Relaxed structures: Pnma PtSi(100) on I4/mmm Ba2SnO4(001)

5 cells of PtSi(100) on 6 of Ba2SnO4(001), with [001] along [1-10]; the film is strained by −1.2% and −2.5% in the plane and +2.2% along its normal. The learned potential PET-MAD placed the film on the substrate, for up to three pairs of terminations. DFT then relaxed up to 6 Å on each side of the interface, with the rest of the substrate held and the rest of the film rigid, and the same atoms of each slab alone.

The interface (36 Ba, 72 O, 50 Pt, 50 Si and 18 Sn atoms), relaxed in r2SCAN+rVV10:
226
Lattice="4.1438 4.1438 0 -12.4314 12.4314 0 0 0 48" pbc="T T F"
O -0.004 0.003 7.391
O -4.148 4.147 7.391
O -0.004 4.147 7.391
O -8.292 8.291 7.391
O -4.148 8.291 7.391
O -8.292 12.435 7.391
Ba -2.071 2.072 7.488
Ba 2.072 2.072 7.488
Ba -6.215 6.216 7.488
Ba -2.071 6.216 7.488
Ba -10.359 10.36 7.488
Ba -6.215 10.36 7.488
O -0.002 2.074 9.433
O -2.075 4.144 9.433
Sn -0.004 4.145 9.43
O 2.069 4.145 9.433
Sn 4.14 4.145 9.43
O -4.146 6.217 9.433
O -0.002 6.217 9.433
O -6.219 8.288 9.433
Sn -4.147 8.289 9.43
O -2.075 8.288 9.433
Sn -0.004 8.289 9.43
O -8.29 10.361 9.433
O -4.146 10.361 9.433
O -10.362 12.432 9.433
Sn -8.291 12.433 9.43
O -6.219 12.432 9.433
Sn -4.148 12.433 9.43
O -8.29 14.505 9.433
Ba 2.067 2.071 11.375
Ba -2.076 6.215 11.375
Ba 2.067 6.215 11.375
Ba -6.22 10.359 11.375
Ba -2.076 10.359 11.375
Ba -6.22 14.503 11.375
O -0.001 0.005 11.499
O -4.145 4.149 11.499
O -0.001 4.149 11.499
O -8.288 8.293 11.499
O -4.145 8.293 11.499
O -8.288 12.436 11.499
O -2.072 2.072 13.996
O 2.072 2.072 13.996
O -6.216 6.216 13.996
O -2.072 6.216 13.996
O -10.36 10.36 13.996
O -6.216 10.36 13.996
Ba 0 0 14.12
Ba -4.144 4.144 14.12
Ba 0 4.144 14.12
Ba -8.288 8.288 14.12
Ba -4.144 8.288 14.12
Ba -8.288 12.431 14.12
Sn -2.072 2.072 16.066
O 0 2.072 16.066
Sn 2.072 2.072 16.066
O -2.072 4.144 16.066
O 2.072 4.144 16.066
Sn -6.216 6.216 16.066
O -4.144 6.216 16.066
Sn -2.072 6.216 16.066
O 0 6.216 16.066
O -6.216 8.288 16.066
O -2.072 8.288 16.066
Sn -10.36 10.36 16.066
O -8.288 10.36 16.066
Sn -6.216 10.36 16.066
O -4.144 10.36 16.066
O -10.36 12.431 16.066
O -6.216 12.431 16.066
O -8.288 14.503 16.066
Ba 0 0 18.013
Ba -4.144 4.144 18.013
Ba 0 4.144 18.013
Ba -8.288 8.288 18.013
Ba -4.144 8.288 18.013
Ba -8.288 12.431 18.013
O -2.072 2.072 18.137
O 2.072 2.072 18.137
O -6.216 6.216 18.137
O -2.072 6.216 18.137
O -10.36 10.36 18.137
O -6.216 10.36 18.137
O -0.071 8.334 20.565
O -4.154 12.418 20.578
O -8.239 16.503 20.565
O 0 4.143 20.659
Ba 2.071 6.214 20.741
O -4.122 8.267 20.748
O -8.309 12.453 20.748
Ba -2.088 6.226 20.814
Ba -6.218 10.357 20.832
Ba -2.073 10.358 20.791
Ba -10.349 14.486 20.814
Ba -6.217 14.501 20.791
O 0.003 2.019 22.648
O -2.124 4.146 22.647
Sn 4.135 4.137 22.595
Sn -0.006 8.278 22.595
Sn -4.149 12.426 22.618
Sn 0.001 4.145 22.714
O 2.114 4.151 22.661
O 0.007 6.257 22.661
O -6.269 8.282 22.741
O -8.292 10.305 22.739
O -4.146 6.148 22.826
Sn -4.133 8.28 22.805
O -2.015 8.298 22.842
O -4.137 10.405 22.759
O -10.427 12.428 22.829
Sn -8.295 12.441 22.805
O -6.17 12.437 22.757
O -8.277 14.559 22.844
Ba -2.046 2.1 24.557
O -0.028 4.114 24.672
Ba -6.231 6.289 24.708
Ba -10.285 10.341 24.709
O -4.205 8.286 24.755
O -8.284 12.366 24.755
Ba -6.222 10.353 25.048
Ba 1.996 2.054 25.146
Ba -2.093 6.145 25.145
O -8.287 8.289 25.274
O 3.83 4.436 25.418
O 0.289 7.981 25.413
Si 3.372 4.672 27.016
Si 0.525 7.524 27.013
Si -4.224 12.353 26.968
Pt 1.029 5.181 27.526
Si -1.921 9.648 27.635
Si -6.931 14.658 27.635
Pt -4.135 10.23 28.087
Pt -6.348 12.444 28.086
Pt 0.47 2.192 28.3
Pt -1.955 4.619 28.298
Pt -1.481 7.458 28.281
Pt -6.945 9.633 28.264
Pt -9.121 15.095 28.282
Pt -4.447 7.089 28.419
Pt -9.49 12.132 28.419
Si -1.77 2.378 28.912
Si -6.626 7.524 29.19
Si -9.054 9.952 29.19
Si -4.038 4.947 29.269
Si -11.632 12.539 29.269
Si -0.756 5.834 30.049
Si -3.238 8.374 30.038
Si -5.73 10.847 30.037
Si -8.202 13.338 30.038
Si 1.689 3.389 30.051
Pt 1.447 5.593 30.953
Pt -1.047 8.066 31.14
Pt -3.533 10.561 31.078
Pt -6.015 13.043 31.078
Pt -8.51 15.529 31.14
Pt 0.15 1.781 31.191
Pt -2.363 4.294 31.19
Pt -4.839 6.771 31.228
Pt -7.317 9.259 31.171
Pt -9.804 11.737 31.228
Si -0.149 3.996 32.055
Si -2.646 6.469 32.091
Si -5.129 8.968 32.079
Si -7.608 11.447 32.079
Si -10.108 13.93 32.091
Si 3.125 4.779 32.956
Si 0.639 7.265 32.956
Si -1.848 9.751 32.956
Si -4.334 12.238 32.956
Si -6.82 14.724 32.956
Pt 0.932 5.079 33.931
Pt -1.554 7.566 33.931
Pt -4.041 10.052 33.931
Pt -6.527 12.538 33.931
Pt -9.013 15.024 33.931
Pt 0.583 2.241 34.001
Pt -1.903 4.727 34.001
Pt -4.389 7.213 34.001
Pt -6.875 9.7 34.001
Pt -9.362 12.186 34.001
Si -1.611 2.541 34.973
Si -4.098 5.027 34.973
Si -6.584 7.513 34.973
Si -9.07 9.999 34.973
Si -11.556 12.486 34.973
Si 1.67 3.344 35.862
Si -0.816 5.831 35.862
Si -3.302 8.317 35.862
Si -5.789 10.803 35.862
Si -8.275 13.29 35.862
Pt 0.072 1.751 36.846
Pt -2.414 4.237 36.846
Pt 1.381 5.545 36.761
Pt -4.9 6.723 36.846
Pt -1.106 8.031 36.761
Pt -7.386 9.21 36.846
Pt -3.592 10.517 36.761
Pt -9.873 11.696 36.846
Pt -6.078 13.004 36.761
Pt -8.565 15.49 36.761
Si -0.215 3.948 37.903
Si -2.701 6.435 37.903
Si -5.187 8.921 37.903
Si -7.674 11.407 37.903
Si -10.16 13.894 37.903
Si 3.134 4.808 38.755
Si 0.648 7.295 38.755
Si -1.839 9.781 38.755
Si -4.325 12.267 38.755
Si -6.811 14.753 38.755
Pt 0.983 5.145 39.627
Pt -1.503 7.631 39.627
Pt -3.989 10.118 39.627
Pt -6.475 12.604 39.627
Pt -8.962 15.09 39.627
Pt 0.56 2.24 39.748
Pt -1.926 4.726 39.748
Pt -4.412 7.213 39.748
Pt -6.899 9.699 39.748
Pt -9.385 12.185 39.748
Si -1.614 2.549 40.6
Si -4.1 5.035 40.6
Si -6.587 7.522 40.6
Si -9.073 10.008 40.6
Si -11.559 12.494 40.6

The strained slab of Pnma PtSi(100) alone (50 Pt and 50 Si atoms), relaxed in r2SCAN+rVV10:
100
Lattice="4.1438 4.1438 0 -12.4314 12.4314 0 0 0 26.88" pbc="T T F"
Si 3.092 4.748 6.783
Si 0.594 7.23 6.792
Si -1.873 9.732 6.771
Si -4.379 12.197 6.795
Si -6.852 14.701 6.777
Pt 0.897 5.034 7.639
Pt -1.605 7.539 7.632
Pt -4.066 9.999 7.634
Pt -6.576 12.508 7.637
Pt -9.048 14.982 7.631
Pt 0.472 2.129 7.848
Pt -2.016 4.617 7.846
Pt -4.501 7.103 7.849
Pt -6.988 9.588 7.846
Pt -9.475 12.076 7.848
Si -1.682 2.463 8.664
Si -4.17 4.948 8.664
Si -6.655 7.434 8.664
Si -9.141 9.922 8.663
Si -11.629 12.406 8.665
Si 1.739 3.387 9.491
Si -0.749 5.875 9.485
Si -3.233 8.361 9.497
Si -5.72 10.846 9.483
Si -8.207 13.335 9.493
Pt 1.455 5.59 10.597
Pt -1.03 8.073 10.597
Pt -3.519 10.563 10.597
Pt -6.002 13.046 10.597
Pt -8.49 15.534 10.597
Pt 0.147 1.793 10.69
Pt -2.339 4.279 10.69
Pt -4.825 6.765 10.691
Pt -7.311 9.252 10.689
Pt -9.798 11.738 10.69
Si -0.148 3.986 11.552
Si -2.634 6.471 11.552
Si -5.121 8.958 11.552
Si -7.606 11.444 11.551
Si -10.094 13.93 11.552
Si 3.127 4.771 12.441
Si 0.641 7.257 12.441
Si -1.845 9.743 12.441
Si -4.331 12.23 12.441
Si -6.818 14.716 12.441
Pt 0.934 5.071 13.416
Pt -1.552 7.558 13.416
Pt -4.038 10.044 13.416
Pt -6.525 12.53 13.416
Pt -9.011 15.017 13.416
Pt 0.586 2.233 13.486
Pt -1.901 4.719 13.486
Pt -4.387 7.205 13.486
Pt -6.873 9.692 13.486
Pt -9.359 12.178 13.486
Si -1.609 2.533 14.458
Si -4.095 5.019 14.458
Si -6.581 7.505 14.458
Si -9.068 9.992 14.458
Si -11.554 12.478 14.458
Si 1.673 3.337 15.347
Si -0.814 5.823 15.347
Si -3.3 8.309 15.347
Si -5.786 10.796 15.347
Si -8.273 13.282 15.347
Pt 1.383 5.537 16.246
Pt -1.103 8.023 16.246
Pt -3.59 10.51 16.246
Pt -6.076 12.996 16.246
Pt -8.562 15.482 16.246
Pt 0.075 1.743 16.331
Pt -2.412 4.229 16.331
Pt -4.898 6.715 16.331
Pt -7.384 9.202 16.331
Pt -9.87 11.688 16.331
Si -0.212 3.941 17.388
Si -2.699 6.427 17.388
Si -5.185 8.913 17.388
Si -7.671 11.399 17.388
Si -10.158 13.886 17.388
Si 3.136 4.8 18.24
Si 0.65 7.287 18.24
Si -1.836 9.773 18.24
Si -4.323 12.259 18.24
Si -6.809 14.746 18.24
Pt 0.986 5.137 19.112
Pt -1.501 7.624 19.112
Pt -3.987 10.11 19.112
Pt -6.473 12.596 19.112
Pt -8.959 15.083 19.112
Pt 0.563 2.232 19.233
Pt -1.924 4.718 19.233
Pt -4.41 7.205 19.233
Pt -6.896 9.691 19.233
Pt -9.383 12.177 19.233
Si -1.612 2.542 20.084
Si -4.098 5.028 20.084
Si -6.584 7.514 20.084
Si -9.07 10 20.084
Si -11.557 12.487 20.084
